Relaxed surfaces of CsSnSe2Te (P-1)

Miller indices refer to the conventional cell with roughly a = 7.2 Å, b = 8.6 Å, c = 7.2 Å, alpha = 95.0°, beta = 106.0°, gamma = 116.0°. A slab's termination, or an adsorbate's site, needn't be the most stable one. Unless it was free, the lattice is the bulk crystal's, which may come from another functional.

A (001) slab (6 Cs, 12 Se, 6 Sn and 6 Te atoms), relaxed in r2SCAN+rVV10:
30
Lattice="7.27 0 0 3.6317 7.5888 0 0 0 33.5657" pbc="T T F"
Cs 5.935 3.475 8.231
Se 8.144 6.795 8.364
Se 0.782 0.457 8.971
Te 2.281 3.767 9.368
Sn 10.234 6.338 10.192
Sn 6.647 7.326 10.336
Te 3.734 2.279 11.222
Se 5.271 5.515 11.482
Se 8.799 6.891 12.201
Cs 7.362 2.507 12.42
Cs 3.53 5.066 14.656
Se 2.09 0.749 14.879
Se 5.624 2.074 15.584
Te 7.158 5.271 15.83
Sn 4.214 0.251 16.677
Sn 0.634 1.277 16.889
Te 8.592 3.846 17.736
Se 10.126 7.043 17.982
Se 2.758 0.78 18.687
Cs 4.95 4.051 18.909
Cs 8.388 6.61 21.146
Se 6.951 2.226 21.364
Se 3.208 3.602 22.083
Te 4.746 6.838 22.344
Sn 1.833 1.791 23.23
Sn 5.516 2.779 23.374
Te 6.199 5.351 24.198
Se 4.066 1.071 24.594
Se 7.606 2.322 25.201
Cs 9.815 5.642 25.335
